Relaxed structures: PtRh on amorphous SiO2

The learned potential PET-MAD made the oxide and the electrode by melting and quenching. DFT then relaxed the atoms toward forces of 0.1 eV/Å.

A periodic stack of oxide and electrode (O68Pt42Rh42Si34), relaxed in r2SCAN:
186
Lattice="10.5 0 0 0 10.5 0 0 0 25.1394" pbc="T T T"
Si 6.967 5.091 0.316
Si 4.227 6.208 0.433
O 9.371 2.895 0.458
O 3.386 4.853 0.804
O 5.777 10.03 0.808
Si 4.451 0.497 0.885
O 5.741 5.942 0.879
Si 0.718 7.364 0.896
O 9.595 7.488 0.924
O 8.355 10.179 0.906
O 1.036 5.782 1.018
O 3.742 7.503 1.233
O 3.153 10.09 1.201
O 1.319 3.099 1.263
O 8.137 5.213 1.437
Si 1.969 4.581 1.539
Si 10.322 2.6 1.732
Si 8.775 6.584 1.992
Si 3.027 8.707 2.01
O 4.547 1.627 2.059
O 1.457 8.258 2.054
O 10.172 1.029 2.217
Si 8.681 0.321 2.354
O 7.737 1.603 2.63
O 7.586 7.441 2.662
O 9.854 3.563 2.944
O 9.929 6.328 3.087
O 2.068 4.626 3.16
O 6.046 3.465 3.37
O 3.814 9.029 3.412
Si 4.854 2.298 3.516
O 8.349 9.76 3.562
Si 7.155 2.357 3.934
O 3.833 6.526 3.862
Si 7.692 8.317 4.016
O 3.486 2.724 4.278
Si 4.519 7.951 4.415
O 5.893 1.404 4.478
Si 2.271 3.775 4.524
Si 9.83 3.595 4.56
O 6.124 8.262 4.577
Si 10.044 6.565 4.672
O 8.413 2.792 4.899
O 0.853 3.052 4.949
O 1.107 6.973 4.977
O 8.825 7.624 5.011
Si 2.691 6.527 5.101
O 9.71 5.068 5.239
O 2.644 4.96 5.615
O 3.588 7.758 5.802
Rh 4.777 2.241 7.921
Rh 7.414 2.244 7.936
Rh 2.145 2.237 7.965
Rh 10.047 2.263 7.952
Pt 0.841 10.377 8.104
Pt 3.466 10.374 8.105
Pt 6.106 10.363 8.112
Pt 8.716 10.365 8.115
Rh 2.179 5.011 8.228
Pt 7.399 5.034 8.22
Pt 10.04 4.991 8.195
Rh 4.784 5.043 8.272
Pt 2.16 8.003 8.544
Pt 10.006 7.985 8.534
Pt 4.799 7.989 8.574
Rh 7.402 7.994 8.595
Rh 8.732 3.344 9.928
Rh 0.839 3.377 9.912
Pt 3.467 3.389 9.914
Pt 6.106 3.367 9.929
Pt 0.85 6.275 10.188
Rh 3.479 6.281 10.176
Rh 6.097 6.296 10.189
Rh 8.697 6.291 10.177
Pt 4.78 0.933 10.312
Rh 7.415 0.941 10.305
Rh 2.152 0.965 10.309
Pt 10.03 0.977 10.315
Rh 0.847 9.059 10.659
Rh 3.463 9.056 10.693
Rh 6.099 9.053 10.669
Rh 8.698 9.058 10.653
Pt 2.149 4.596 11.961
Pt 4.797 4.607 11.985
Pt 7.415 4.627 11.961
Pt 10.018 4.568 11.965
Rh 2.155 7.433 12.33
Pt 4.774 7.414 12.341
Pt 7.392 7.421 12.346
Pt 10.033 7.411 12.323
Pt 3.462 2.132 12.414
Pt 6.106 2.111 12.372
Rh 8.706 2.122 12.357
Pt 0.83 2.157 12.399
Pt 2.168 10.182 12.699
Rh 4.788 10.165 12.723
Rh 7.387 10.187 12.693
Pt 10.004 10.183 12.705
Pt 3.47 5.717 14.047
Pt 0.823 5.73 14.066
Rh 6.086 5.773 14.082
Pt 8.692 5.782 14.127
Pt 7.409 3.315 14.394
Rh 10.027 3.311 14.443
Rh 2.15 3.299 14.486
Rh 4.757 3.305 14.458
Rh 6.088 8.55 14.532
Rh 0.84 8.566 14.51
Pt 3.472 8.594 14.513
Pt 8.707 8.568 14.52
Pt 6.078 0.825 14.768
Rh 8.712 0.84 14.774
Pt 0.848 0.851 14.796
Rh 3.458 0.869 14.806
Pt 2.147 6.818 16.068
Pt 4.808 6.7 16.192
Rh 7.417 6.84 16.195
Rh 9.996 6.855 16.172
Rh 0.823 4.395 16.542
Rh 8.738 4.451 16.515
Rh 3.45 4.355 16.567
Pt 6.113 4.41 16.579
Rh 4.788 9.802 16.602
Pt 7.414 9.763 16.618
Pt 10.023 9.773 16.67
Pt 2.17 9.951 16.733
Rh 4.751 2.042 16.771
Pt 7.38 2.046 16.803
Rh 2.174 2.088 16.837
Pt 10.026 2.071 16.811
Rh 0.946 8.02 17.978
Rh 3.474 8.057 17.986
Rh 6.03 8.167 18.079
Rh 2.091 5.718 18.372
O 7.877 10.415 19.329
O 9.809 1.666 19.674
O 2.191 1.887 19.796
O 6.946 7.181 19.816
Si 7.227 8.941 19.947
O 4.819 2.5 20.052
Si 8.331 1.179 20.23
O 7.413 2.52 20.169
O 1.874 5.61 20.432
Si 0.682 1.919 20.465
O 6.047 4.796 20.637
Si 3.475 2.079 20.828
Si 6.094 3.185 20.819
Si 6.818 6.163 21.083
O 0.54 3.401 21.178
O 8.454 8.676 21.155
O 6.268 9.592 21.195
O 0.779 0.711 21.512
Si 1.786 4.349 21.563
O 3.575 7.295 21.569
O 3.061 3.392 21.723
O 8.254 5.645 21.668
Si 2.091 6.731 21.672
O 8.293 0.685 21.809
O 3.759 0.838 21.82
O 1.092 7.957 21.931
Si 7.637 9.703 22.135
O 6.027 7.009 22.242
O 5.911 2.828 22.413
O 1.825 5.487 22.736
Si 4.617 7.578 22.787
Si 0.674 0.513 23.092
O 8.306 2.965 23.195
Si 8.863 5.777 23.165
O 4.393 9.138 23.246
Si 3.663 0.101 23.261
O 9.516 7.22 23.297
Si 0.236 8.221 23.302
O 10.195 9.752 23.387
O 9.988 4.666 23.64
O 2.094 10.486 23.621
O 0.259 1.958 23.693
Si 6.821 2.669 23.738
O 7.369 9.366 23.707
Si 9.669 3.113 24.022
O 4.185 6.6 24.007
O 7.596 5.771 24.148
O 6.898 1.234 24.41
O 4.241 1.023 24.489
O 1.187 7.907 24.582
O 6.43 3.646 24.977
Si 7.104 10.281 25.027

A periodic stack of oxide and electrode (O68Pt42Rh42Si34), relaxed in r2SCAN:
186
Lattice="10.5 0 0 0 10.5 0 0 0 27.0135" pbc="T T T"
O 6.642 7.944 0.011
O 5.158 5.754 0.253
Si 3.313 8.879 0.389
Si 5.022 4.201 0.676
O 6.531 3.633 0.821
O 9.188 4.354 0.798
Si 0.075 5.215 0.892
Si 5.677 7.103 0.985
O 7.064 10.385 1.041
O 1.404 4.332 1.176
O 4.389 8.04 1.258
O 2.658 9.972 1.365
Si 7.96 3.634 1.597
O 8.379 2.092 1.806
O 2.301 2.026 1.894
O 4.024 4.086 1.955
O 10.365 6.257 2.11
Si 7.826 0.64 2.249
Si 2.472 3.607 2.152
O 6.532 6.691 2.297
Si 2.402 0.545 2.53
O 9.063 10.192 2.64
O 7.658 4.382 3.009
O 1.053 0.144 3.293
O 6.824 0.85 3.496
Si 7.194 5.852 3.524
O 3.581 0.592 3.638
Si 10.136 6.741 3.634
O 2.14 3.994 3.681
O 0.01 8.293 3.723
Si 10.223 9.857 3.704
O 8.568 6.55 4.05
O 4.65 8.007 4.269
O 0.696 5.997 4.607
O 6.03 5.731 4.661
O 10.383 2.354 4.753
Si 1.942 5.021 4.914
Si 6.572 0.829 5.095
Si 4.743 6.603 5.149
Si 3.706 0.876 5.23
O 3.356 5.77 5.198
O 9.737 10.325 5.183
O 5.168 1.594 5.427
O 6.36 9.768 5.545
Si 4.99 8.893 5.635
Si 9.476 1.332 5.706
O 7.874 1.529 5.807
O 2.421 1.682 5.769
Si 1.05 2.522 5.938
O 3.793 9.933 5.988
O 1.477 4.062 6.153
O 5.047 7.502 6.528
O 10.48 1.738 6.991
Rh 10.057 5.491 8.847
Pt 10.193 8.185 8.794
Pt 9.636 2.727 8.974
Pt 7.052 3.089 9.045
Pt 7.215 5.749 9.017
Pt 1.948 6.824 9.04
Pt 7.506 8.421 9.147
Pt 7.524 0.559 9.267
Rh 1.889 9.618 9.3
Pt 4.309 2.99 9.4
Pt 4.393 5.654 9.368
Rh 4.239 8.294 9.43
Rh 4.246 0.352 9.489
Pt 1.594 3.744 9.453
Pt 0.907 1.359 10.292
Pt 9.509 10.081 10.57
Pt 8.879 4.244 10.82
Pt 8.913 6.963 10.828
Rh 6.045 6.998 11.045
Pt 6.019 9.591 11.035
Pt 6.007 1.704 11.127
Pt 6.05 4.366 11.137
Rh 0.725 5.554 11.151
Rh 0.832 8.264 11.188
Rh 3.153 1.668 11.453
Pt 3.173 4.304 11.474
Pt 3.216 6.952 11.491
Rh 3.193 9.583 11.486
Pt 7.805 0.409 12.711
Pt 7.796 3.007 12.85
Pt 7.698 8.277 12.79
Pt 10.264 1.693 12.897
Rh 7.738 5.636 12.88
Pt 10.173 9.573 13.128
Rh 4.803 0.382 13.179
Pt 4.825 2.987 13.216
Rh 10.165 4.286 13.152
Pt 4.896 5.625 13.206
Rh 10.136 6.931 13.184
Pt 4.867 8.287 13.178
Rh 2.052 0.388 13.488
Rh 2.019 2.974 13.503
Pt 1.972 5.61 13.524
Rh 2.002 8.284 13.528
Pt 6.54 1.704 14.874
Rh 6.504 9.562 14.889
Rh 6.528 4.34 14.965
Pt 6.512 6.943 14.963
Pt 8.946 0.386 15.218
Rh 3.64 1.692 15.231
Rh 8.972 2.994 15.232
Pt 3.64 6.951 15.249
Rh 3.654 9.575 15.218
Rh 3.657 4.292 15.258
Pt 8.947 5.596 15.272
Pt 8.938 8.249 15.297
Rh 0.891 1.677 15.493
Rh 0.874 4.304 15.556
Rh 0.855 6.943 15.584
Rh 0.883 9.569 15.562
Pt 5.346 0.39 16.863
Rh 5.328 3.016 16.881
Rh 5.285 5.618 16.893
Rh 5.32 8.26 16.908
Rh 2.419 3.037 17.294
Rh 2.402 5.619 17.309
Rh 2.398 8.23 17.315
Pt 2.357 0.386 17.361
Rh 7.864 4.294 17.41
Pt 7.885 1.69 17.475
Pt 7.899 6.936 17.481
Rh 7.872 9.569 17.452
Rh 10.204 0.365 17.554
Pt 10.253 2.986 17.574
Rh 10.275 5.612 17.578
Rh 10.274 8.238 17.603
Rh 4.133 4.335 18.804
Rh 4.147 6.925 18.816
Pt 4.094 1.716 18.896
Pt 4.093 9.541 18.893
Rh 6.427 0.363 19.241
Rh 6.435 8.284 19.233
Rh 6.408 3.018 19.255
Pt 6.454 5.63 19.27
O 10.488 8.123 19.769
O 0.78 2.698 20.414
O 0.232 5.471 20.547
O 1.574 10.466 20.805
Si 0.525 9.213 20.933
Si 10.26 6.955 20.976
Si 0.13 3.976 21.212
Si 1.432 1.522 21.375
O 9.081 3.641 21.432
O 9.626 9.864 21.428
O 8.769 6.893 21.613
O 0.754 7.893 21.932
O 2.723 2.288 22.03
O 6.513 3.421 21.989
O 8.18 1.256 22.305
Si 8.018 2.841 22.325
O 3.564 7.617 22.258
O 6.388 8.028 22.306
Si 9.513 0.416 22.641
O 0.346 1.336 22.596
O 0.912 4.085 22.642
O 3.328 4.993 22.657
Si 7.668 7.127 22.791
Si 2.449 3.642 22.938
Si 4.932 8.127 23.038
O 7.001 5.75 23.275
Si 3.325 6.435 23.418
Si 6.595 4.224 23.462
O 4.753 9.611 23.625
O 7.965 3.405 23.875
O 8.382 7.82 24.059
O 9.44 10.223 24.071
O 4.711 6.937 24.186
O 5.329 3.936 24.376
O 2.786 3.218 24.458
O 2.12 6.454 24.5
O 4.646 1.391 24.836
Si 9.351 8.831 24.874
Si 4.259 2.925 25.062
O 0.306 8.196 25.051
Si 4.948 10.331 25.058
O 6.478 10.128 25.529
Si 1.271 7.104 25.734
O 3.978 9.679 26.164
O 8.771 9.194 26.337
O 0.37 5.997 26.511
O 4.245 3.296 26.611
O 2.221 7.846 26.808
Si 7.235 9.421 26.772

A periodic stack of oxide and electrode (O68Pt42Rh42Si34), relaxed in r2SCAN:
186
Lattice="10.5 0 0 0 10.5 0 0 0 27.7663" pbc="T T T"
O 6.439 9.389 0.097
O 6.088 2.173 0.244
O 9.055 9.05 0.595
Si 0.016 8.336 0.815
O 3.878 1.144 1.163
Si 7.62 9.521 1.179
O 0.837 9.477 1.575
Si 6.671 1.974 1.732
O 0.284 6.983 1.739
O 7.472 0.564 1.802
O 7.308 3.39 2.321
O 7.432 8.374 2.28
O 1.81 1.114 2.491
O 2.858 6.692 2.477
O 5.033 5.027 2.589
Si 3.418 1.44 2.707
O 5.358 2.259 2.796
Si 0.843 10.422 2.85
Si 1.291 6.361 2.886
O 1.2 4.742 3.099
Si 5.928 3.805 3.167
Si 4.237 6.308 3.259
O 9.888 0.511 3.353
O 3.037 2.885 3.431
O 5.3 7.516 3.409
O 3.978 0.268 3.735
Si 6.825 7.991 3.69
Si 1.669 3.521 4.078
O 1.418 9.604 4.12
O 0.304 2.687 4.438
O 0.892 6.941 4.352
O 7.705 6.868 4.484
O 6.969 9.343 4.582
Si 9.804 1.434 4.697
O 6.132 4.081 4.724
O 3.761 5.977 4.754
O 8.268 1.793 5.125
Si 4.28 0.212 5.332
O 5.406 1.398 5.512
O 2.248 3.948 5.55
Si 1.393 9.98 5.687
O 0.06 0.483 5.868
O 2.786 0.258 6.036
Si 3.15 5.209 6.026
Si 0.765 7.053 5.965
Si 6.927 1.618 6.111
Si 8.061 6.758 6.087
O 4.982 9.424 6.093
Si 6.621 9.353 6.178
Si 6.098 4.365 6.333
O 9.685 6.681 6.321
O 1.071 8.588 6.439
O 7.217 5.492 6.648
O 1.984 6.185 6.669
O 4.549 4.729 6.788
O 7.361 8.06 6.805
O 7.209 0.203 6.869
O 6.714 2.983 6.97
Pt 10.498 0.531 8.054
Rh 1.425 2.813 8.617
Pt 9.304 2.857 8.565
Pt 1.505 9.45 9.921
Pt 4.135 9.485 9.961
Pt 6.729 9.513 9.952
Pt 9.358 9.467 9.957
Pt 0.172 4.531 10.104
Pt 8.013 4.348 10.231
Pt 2.807 4.353 10.164
Pt 5.425 7.008 10.237
Pt 2.775 7.062 10.243
Pt 2.845 1.408 10.261
Pt 5.46 1.434 10.287
Pt 5.421 4.222 10.252
Rh 0.189 7.113 10.345
Pt 8.079 7.065 10.27
Pt 0.179 1.425 10.435
Rh 8.035 1.382 10.386
Rh 4.12 0.259 12.323
Rh 6.766 0.284 12.345
Pt 4.102 2.91 12.282
Pt 6.753 2.919 12.312
Pt 9.367 2.932 12.306
Pt 1.475 2.954 12.278
Rh 1.482 5.589 12.262
Pt 4.116 5.568 12.264
Rh 6.746 5.564 12.277
Pt 9.381 5.591 12.285
Rh 1.481 8.2 12.336
Rh 4.113 8.182 12.301
Pt 6.744 8.185 12.329
Rh 9.391 8.217 12.343
Rh 1.488 0.279 12.372
Rh 9.373 0.283 12.396
Pt 2.792 1.606 14.333
Pt 5.445 1.59 14.349
Rh 0.188 4.243 14.334
Rh 2.8 4.233 14.335
Pt 2.811 6.822 14.303
Rh 5.43 6.823 14.338
Pt 8.049 6.83 14.347
Rh 0.188 6.852 14.334
Pt 5.436 9.442 14.337
Rh 0.183 9.481 14.334
Pt 2.799 9.463 14.301
Rh 0.17 1.607 14.355
Rh 8.064 1.605 14.352
Rh 5.432 4.239 14.351
Rh 8.049 4.22 14.352
Pt 8.074 9.477 14.363
Rh 9.37 2.913 16.242
Rh 1.479 0.291 16.338
Rh 9.384 0.267 16.294
Rh 1.492 2.919 16.277
Rh 4.104 2.916 16.317
Rh 6.743 2.908 16.277
Rh 1.494 5.509 16.294
Rh 4.123 5.507 16.298
Rh 6.747 5.514 16.303
Rh 9.385 5.531 16.268
Pt 1.489 8.156 16.345
Rh 9.383 8.164 16.349
Pt 4.118 0.27 16.361
Rh 6.774 0.269 16.363
Pt 4.138 8.117 16.364
Rh 6.761 8.141 16.374
Rh 5.408 1.594 18.248
Rh 2.81 4.182 18.241
Pt 7.993 1.549 18.264
Pt 0.211 1.577 18.264
Rh 2.839 1.612 18.254
Pt 0.19 4.216 18.327
Pt 5.406 4.199 18.286
Pt 8.023 4.224 18.345
Pt 2.832 6.784 18.349
Rh 5.453 6.817 18.28
Pt 8.059 6.834 18.31
Rh 8.046 9.447 18.3
Rh 2.873 9.467 18.337
Rh 5.464 9.459 18.263
Pt 0.19 6.822 18.374
Pt 0.223 9.466 18.456
Rh 9.317 2.738 20.009
Si 1.203 9.854 20.535
O 1.698 0.922 20.832
O 2.511 9.032 21.133
O 7.86 9.28 21.193
O 8.931 1.332 21.299
O 6.503 6.802 21.618
O 3.92 6.907 21.564
O 10.469 9.604 21.584
O 5.235 9.121 21.723
Si 9.02 10.336 21.811
O 2.583 3.023 22.032
Si 6.707 8.417 21.96
Si 3.741 8.47 21.994
Si 1.952 1.556 22.288
O 4.746 4.558 22.253
Si 5.155 6.131 22.289
Si 3.379 4.05 22.999
O 2.825 0.593 23.331
O 0.662 1.494 23.332
O 2.418 5.305 23.426
O 8.789 10.388 23.424
O 7.131 8.418 23.53
O 3.508 8.464 23.615
O 5.218 6.522 23.875
Si 1.573 0.633 24.433
O 3.697 3.262 24.384
Si 8.096 9.355 24.428
Si 4.301 7.561 24.72
O 0.803 6.896 24.84
Si 2.026 5.823 24.931
O 1.069 9.692 24.983
O 9.234 8.492 25.199
Si 0.314 8.317 25.497
O 7.154 10.132 25.491
O 1.901 1.684 25.637
O 3.253 6.671 25.576
Si 2.759 3.076 25.705
O 1.843 4.439 25.809
O 5.12 8.458 25.771
Si 5.869 9.738 26.389
O 4.803 0.458 26.519
O 3.753 2.894 26.965
O 0.576 8.118 27.089
Si 4.592 1.663 27.583
